Relaxed surfaces of AgTa3V2O13 (R-3c)

Miller indices refer to the conventional cell with roughly a = 6.3 Å, c = 40.4 Å. A slab's termination, or an adsorbate's site, needn't be the most stable one. Unless it was free, the lattice is the bulk crystal's, which may come from another functional.

A (01-18) slab (6 Ag, 78 O, 18 Ta and 12 V atoms), relaxed in r2SCAN+rVV10 with the first 38 atoms held:
114
Lattice="6.2923 0 0 0 19.7457 0 0 0 25.7962" pbc="T T F"
O 3.146 8.259 11.139
O 3.146 18.132 11.139
O 3.146 3.683 11.531
O 3.146 13.556 11.531
O 3.606 1.036 11.626
Ta 1.107 3.884 11.6
O 2.686 10.909 11.626
Ta 5.185 13.757 11.6
O 5.539 3.432 12.015
O 0.753 13.305 12.015
O 4.32 5.992 12.255
V 3.146 9.329 12.302
O 1.973 15.864 12.255
V 3.146 19.202 12.302
O 1.513 5.405 12.794
O 4.78 15.278 12.794
O 1.506 2.473 12.898
Ta 4.078 2.473 12.898
Ag 0 7.409 12.898
Ta 2.215 12.346 12.898
O 4.787 12.346 12.898
Ag 0 17.282 12.898
O 4.78 9.413 13.002
O 1.513 19.286 13.002
V 3.146 5.489 13.494
O 1.973 8.827 13.541
V 3.146 15.362 13.494
O 4.32 18.7 13.541
O 5.539 1.513 13.781
O 0.753 11.386 13.781
Ta 1.107 1.061 14.197
O 3.606 3.91 14.17
Ta 5.185 10.934 14.197
O 2.686 13.782 14.17
O 3.146 1.263 14.265
O 3.146 11.135 14.265
O 3.146 6.559 14.657
O 3.146 16.432 14.657
O 5.963 6.239 7.271
O 0.329 16.111 7.271
O 2.794 6.622 7.492
O 3.499 16.495 7.492
O 0.899 4.09 7.842
O 5.394 13.962 7.842
O 6.255 1.465 7.965
Ta 4.592 7.246 7.957
O 5.145 8.998 7.972
O 0.037 11.337 7.965
Ta 1.701 17.119 7.957
O 1.147 18.871 7.972
O 2.1 9.801 8.44
O 4.192 19.674 8.44
Ta 1.329 5.976 8.537
Ta 4.963 15.849 8.537
V 0.054 2.907 8.737
V 6.239 12.78 8.737
V 0.532 9.492 8.888
V 5.76 19.365 8.888
O 4.723 3.443 9.248
O 0.801 7.616 9.192
O 1.569 13.316 9.248
O 5.491 17.489 9.192
Ag 2.784 1.292 9.29
Ag 3.508 11.165 9.29
O 4.547 6.654 9.672
O 1.745 16.527 9.672
O 2.544 5.221 9.838
O 3.748 15.093 9.838
O 1.151 2.598 10.098
O 5.141 12.471 10.098
O 0.102 5.102 10.33
O 6.19 14.975 10.33
O 6.032 0.13 10.379
O 0.261 10.003 10.379
Ta 4.389 4.919 10.545
Ta 1.903 14.792 10.545
Ta 4.389 0.026 15.251
Ta 1.903 9.899 15.251
O 6.032 4.815 15.418
O 0.261 14.688 15.418
O 6.19 9.716 15.467
O 0.102 19.589 15.467
O 1.151 2.347 15.698
O 5.141 12.22 15.698
O 3.748 9.598 15.958
O 2.544 19.471 15.958
O 1.745 8.164 16.124
O 4.547 18.037 16.124
O 4.723 1.503 16.548
Ag 2.784 3.653 16.506
O 1.569 11.375 16.548
Ag 3.508 13.526 16.506
O 5.491 7.202 16.604
O 0.801 17.075 16.604
V 5.76 5.326 16.908
V 0.532 15.199 16.908
V 0.054 2.038 17.059
V 6.239 11.911 17.059
Ta 4.963 8.842 17.26
Ta 1.329 18.715 17.26
O 4.192 5.017 17.356
O 2.1 14.89 17.356
O 6.255 3.481 17.831
O 1.147 5.821 17.824
Ta 1.701 7.573 17.839
O 0.037 13.354 17.831
O 5.145 15.693 17.824
Ta 4.592 17.445 17.839
O 0.899 0.856 17.954
O 5.394 10.729 17.954
O 3.499 8.196 18.304
O 2.794 18.069 18.304
O 0.329 8.58 18.525
O 5.963 18.453 18.525
